Relaxed structures: Sn(100) on TiO2(110) (brookite structure)

The metal film is strained to fit the substrate, and the learned potential PET-MAD placed it. DFT then relaxed the substrate's upper half and the film's two nearest planes, with the rest of the film rigid.

The interface (64 O, 48 Sn and 32 Ti atoms), relaxed in r2SCAN+rVV10:
144
Lattice="0 -10.8867 0 10.5028 -5.4434 0 0 0 30.2502" pbc="T T F"
O 4.453 -8.912 5.5
O 4.453 -3.469 5.5
O 9.517 -12.608 5.784
O 9.517 -7.165 5.784
O 1.751 -6.573 5.97
O 1.751 -1.13 5.97
O 7.262 -11.128 6.058
O 1.873 -9.022 6.11
O 7.262 -5.685 6.058
O 1.873 -3.579 6.11
Ti 5.705 -10.09 6.253
Ti 3.38 -7.703 6.277
Ti 5.705 -4.647 6.253
Ti 3.38 -2.26 6.277
O 10.07 -15.337 6.458
O 6.873 -14.084 6.528
O 4.428 -11.62 6.454
O 10.07 -9.893 6.458
O 6.873 -8.641 6.528
O 4.428 -6.177 6.454
Ti 0.331 -7.952 6.616
Ti 0.331 -2.508 6.616
Ti 8.813 -11.247 6.922
Ti 8.813 -5.804 6.922
Ti 1.343 -10.578 7.065
Ti 1.343 -5.135 7.065
O 0.23 -6.454 7.96
O 0.23 -1.01 7.96
O 5.458 -9.988 8.089
O 5.458 -4.544 8.089
O 3.196 -7.663 8.161
O 3.196 -2.22 8.161
Ti 7.026 -14.006 8.275
Ti 7.026 -8.562 8.275
O 8.563 -12.902 8.383
O 2.67 -10.378 8.415
O 8.563 -7.458 8.383
O 2.67 -4.935 8.415
O 0.623 -8.88 8.496
O 0.623 -3.437 8.496
Ti 4.351 -11.425 8.569
O 8.232 -10.222 8.569
Ti 4.351 -5.982 8.569
O 8.232 -4.778 8.569
O 5.742 -12.703 8.73
O 5.742 -7.26 8.73
Ti 10.116 -13.093 9.452
Ti 2.369 -8.681 9.537
Ti 10.116 -7.649 9.452
Ti 2.369 -3.237 9.537
O 6.752 -9.062 10.273
O 6.748 -3.62 10.275
O 4.252 -11.557 10.431
Ti 8.136 -10.349 10.419
O 4.246 -6.118 10.43
Ti 8.148 -4.891 10.424
O 1.342 -7.43 10.52
O 1.347 -1.992 10.52
O 9.795 -11.392 10.588
O 3.954 -8.873 10.619
O 9.8 -5.949 10.592
Ti 5.48 -13.211 10.734
Ti 5.482 -7.771 10.729
O 3.935 -3.423 10.65
O 9.299 -8.682 10.847
O 9.301 -14.121 10.859
O 7.015 -11.775 10.93
O 7.016 -6.323 10.929
O 1.787 -9.88 11.036
O 1.779 -4.434 11.041
Ti 0.656 -11.204 11.887
Ti 0.648 -5.768 11.884
Ti 3.679 -10.53 11.987
Ti 3.66 -5.09 11.973
Ti 1.606 -8.363 12.337
Ti 1.623 -2.911 12.356
O 5.602 -13.118 12.5
O 5.618 -7.678 12.499
O 2.434 -6.423 12.548
O 2.442 -11.871 12.553
O 8.037 -10.139 12.571
O 8.045 -4.709 12.581
Ti 9.114 -8.657 12.719
Ti 9.101 -14.082 12.753
Ti 6.761 -11.664 12.772
Ti 6.74 -6.192 12.759
O 5.19 -10.606 12.927
O 0.108 -7.304 12.909
O 5.193 -5.152 12.914
O 0.116 -1.866 12.901
O 0.259 -9.761 13.001
O 0.229 -4.321 12.995
O 3.008 -9.1 13.236
O 2.937 -3.75 13.296
O 8.025 -12.837 13.524
O 8.034 -7.401 13.571
Sn 3.544 -8.839 15.338
Sn 3.028 -4.202 15.459
Sn 8.111 -7.199 15.832
Sn 6.344 -9.957 15.949
Sn 9.758 -15.503 16.016
Sn 4.61 -12.603 16.026
Sn 1.969 -11.311 16.031
Sn 5.222 -6.224 15.984
Sn 6.992 -14.373 16.084
Sn 8.948 -11.549 16.128
Sn 1.305 -6.917 16.095
Sn 0.223 -3.342 16.118
Sn 7.908 -12.975 18.725
Sn 5.617 -11.017 18.692
Sn 2.687 -10.206 18.736
Sn 0.355 -8.323 18.7
Sn 4.412 -7.57 18.669
Sn 2.166 -5.586 18.733
Sn 6.138 -4.852 18.719
Sn 3.852 -2.918 18.741
Sn 0.946 -2.042 18.746
Sn 9.705 -10.215 18.775
Sn 7.387 -8.3 18.782
Sn 9.106 -5.606 18.786
Sn 9.61 -15.772 21.69
Sn 7.422 -13.731 21.69
Sn 4.359 -13.05 21.69
Sn 2.171 -11.009 21.69
Sn 9.173 -11.009 21.69
Sn 6.109 -10.329 21.69
Sn 3.921 -8.287 21.69
Sn 0.858 -7.607 21.69
Sn 7.86 -7.607 21.69
Sn 5.672 -5.566 21.69
Sn 2.608 -4.885 21.69
Sn 0.42 -2.844 21.69
Sn 7.86 -13.05 24.624
Sn 5.672 -11.009 24.624
Sn 2.608 -10.329 24.624
Sn 9.61 -10.329 24.624
Sn 0.42 -8.287 24.624
Sn 7.422 -8.287 24.624
Sn 4.359 -7.607 24.624
Sn 2.171 -5.566 24.624
Sn 9.173 -5.566 24.624
Sn 6.109 -4.885 24.624
Sn 3.921 -2.844 24.624
Sn 0.858 -2.163 24.624

The strained film alone (48 Sn atoms), relaxed in r2SCAN+rVV10:
48
Lattice="0 -10.8867 0 10.5028 -5.4434 0 0 0 30.2502" pbc="T T F"
Sn 9.831 -15.353 16.036
Sn 4.651 -12.563 16.03
Sn 6.402 -9.891 16.038
Sn 3.604 -8.826 16.009
Sn 5.347 -6.109 16.05
Sn 2.938 -4.332 15.986
Sn 7.058 -14.288 16.1
Sn 8.895 -11.556 16.088
Sn 1.895 -11.475 16.054
Sn 8.143 -7.134 16.051
Sn 1.199 -7.043 16.11
Sn 0.106 -3.381 16.105
Sn 7.932 -12.957 18.75
Sn 5.61 -11.079 18.739
Sn 2.707 -10.207 18.716
Sn 0.337 -8.372 18.725
Sn 7.359 -8.355 18.75
Sn 4.414 -7.545 18.694
Sn 2.133 -5.605 18.732
Sn 9.092 -5.635 18.748
Sn 6.167 -4.802 18.75
Sn 3.847 -2.911 18.733
Sn 0.935 -2.055 18.737
Sn 9.698 -10.237 18.767
Sn 9.61 -15.772 21.69
Sn 7.422 -13.731 21.69
Sn 4.359 -13.05 21.69
Sn 2.171 -11.009 21.69
Sn 9.173 -11.009 21.69
Sn 6.109 -10.329 21.69
Sn 3.921 -8.287 21.69
Sn 0.858 -7.607 21.69
Sn 7.86 -7.607 21.69
Sn 5.672 -5.566 21.69
Sn 2.608 -4.885 21.69
Sn 0.42 -2.844 21.69
Sn 7.86 -13.05 24.624
Sn 5.672 -11.009 24.624
Sn 2.608 -10.329 24.624
Sn 9.61 -10.329 24.624
Sn 0.42 -8.287 24.624
Sn 7.422 -8.287 24.624
Sn 4.359 -7.607 24.624
Sn 2.171 -5.566 24.624
Sn 9.173 -5.566 24.624
Sn 6.109 -4.885 24.624
Sn 3.921 -2.844 24.624
Sn 0.858 -2.163 24.624

The substrate's slab alone (64 O and 32 Ti atoms), relaxed in r2SCAN+rVV10:
96
Lattice="0 -10.8867 0 10.5028 -5.4434 0 0 0 30.2502" pbc="T T F"
O 4.453 -8.912 5.5
O 4.453 -3.469 5.5
O 9.517 -12.608 5.784
O 9.517 -7.165 5.784
O 1.751 -6.573 5.97
O 1.751 -1.13 5.97
O 7.262 -11.128 6.058
O 1.873 -9.022 6.11
O 7.262 -5.685 6.058
O 1.873 -3.579 6.11
Ti 5.705 -10.09 6.253
Ti 3.38 -7.703 6.277
Ti 5.705 -4.647 6.253
Ti 3.38 -2.26 6.277
O 10.07 -15.337 6.459
O 6.873 -14.084 6.528
O 4.428 -11.62 6.454
O 10.07 -9.893 6.459
O 6.873 -8.641 6.528
O 4.428 -6.177 6.454
Ti 0.331 -7.952 6.616
Ti 0.331 -2.508 6.616
Ti 8.813 -11.247 6.922
Ti 8.813 -5.804 6.922
Ti 1.343 -10.578 7.065
Ti 1.343 -5.135 7.065
O 0.23 -6.454 7.96
O 0.23 -1.01 7.96
O 5.458 -9.988 8.089
O 5.458 -4.544 8.089
O 3.196 -7.663 8.161
O 3.196 -2.22 8.161
Ti 7.026 -14.006 8.275
Ti 7.026 -8.562 8.275
O 8.563 -12.902 8.383
O 2.67 -10.378 8.415
O 8.563 -7.458 8.383
O 2.67 -4.935 8.415
O 0.623 -8.88 8.496
O 0.623 -3.437 8.496
Ti 4.351 -11.425 8.569
O 8.232 -10.222 8.569
Ti 4.351 -5.982 8.569
O 8.232 -4.778 8.569
O 5.742 -12.703 8.73
O 5.742 -7.26 8.73
Ti 10.116 -13.093 9.452
Ti 2.369 -8.681 9.537
Ti 10.116 -7.649 9.452
Ti 2.369 -3.237 9.537
O 6.745 -9.068 10.261
O 6.745 -3.625 10.261
O 4.257 -11.547 10.422
Ti 8.136 -10.345 10.422
O 4.257 -6.103 10.422
Ti 8.136 -4.902 10.422
O 1.359 -7.447 10.493
O 1.359 -2.004 10.493
O 9.817 -11.392 10.575
O 3.923 -8.866 10.607
O 9.817 -5.949 10.575
O 3.923 -3.423 10.607
Ti 5.462 -13.207 10.715
Ti 5.462 -7.764 10.715
O 9.29 -14.107 10.83
O 9.29 -8.663 10.83
O 7.03 -11.783 10.902
O 7.03 -6.34 10.902
O 1.755 -9.874 11.029
O 1.755 -4.431 11.029
Ti 0.64 -11.191 11.924
Ti 0.64 -5.748 11.924
Ti 3.676 -10.522 12.068
Ti 3.676 -5.079 12.068
Ti 1.655 -8.372 12.373
Ti 1.655 -2.929 12.373
O 5.616 -13.13 12.464
O 2.418 -11.877 12.53
O 8.06 -10.151 12.536
O 5.616 -7.687 12.464
O 2.418 -6.434 12.53
O 8.06 -4.707 12.536
Ti 9.108 -14.067 12.715
Ti 6.784 -11.681 12.739
Ti 9.108 -8.624 12.715
Ti 6.784 -6.238 12.739
O 5.226 -10.643 12.934
O 0.112 -7.304 12.879
O 5.226 -5.2 12.934
O 0.112 -1.861 12.879
O 0.235 -9.753 13.019
O 0.235 -4.31 13.019
O 2.971 -9.163 13.206
O 2.971 -3.719 13.206
O 8.036 -12.859 13.494
O 8.036 -7.416 13.494

The strained film alone (48 Sn atoms), relaxed in r2SCAN+rVV10:
48
Lattice="0 -10.8867 0 10.5028 -5.4434 0 0 0 30.2502" pbc="T T F"
Sn 7.653 -14.287 15.643
Sn 2.402 -11.566 15.643
Sn 9.403 -11.566 15.643
Sn 6.3 -11.124 15.647
Sn 4.152 -8.844 15.643
Sn 1.049 -8.402 15.647
Sn 8.051 -8.402 15.647
Sn 5.902 -6.122 15.643
Sn 2.799 -5.68 15.647
Sn 9.801 -5.68 15.647
Sn 0.651 -3.401 15.643
Sn 4.55 -2.959 15.647
Sn 8.068 -13.793 18.547
Sn 5.886 -11.632 18.548
Sn 2.816 -11.072 18.547
Sn 9.819 -11.072 18.547
Sn 0.635 -8.911 18.548
Sn 7.637 -8.911 18.548
Sn 4.567 -8.35 18.547
Sn 2.385 -6.189 18.548
Sn 9.387 -6.189 18.548
Sn 6.318 -5.628 18.547
Sn 4.136 -3.467 18.548
Sn 1.066 -2.906 18.547
Sn 7.633 -14.41 21.489
Sn 2.381 -11.689 21.489
Sn 9.383 -11.689 21.489
Sn 6.32 -11.008 21.489
Sn 4.132 -8.967 21.489
Sn 1.068 -8.287 21.489
Sn 8.07 -8.287 21.489
Sn 5.882 -6.245 21.489
Sn 2.819 -5.565 21.489
Sn 9.821 -5.565 21.489
Sn 0.631 -3.524 21.489
Sn 4.569 -2.843 21.489
Sn 8.07 -13.73 24.423
Sn 5.882 -11.689 24.423
Sn 2.819 -11.008 24.423
Sn 9.821 -11.008 24.423
Sn 0.631 -8.967 24.423
Sn 7.633 -8.967 24.423
Sn 4.569 -8.287 24.423
Sn 2.381 -6.245 24.423
Sn 9.383 -6.245 24.423
Sn 6.32 -5.565 24.423
Sn 4.132 -3.524 24.423
Sn 1.069 -2.843 24.423
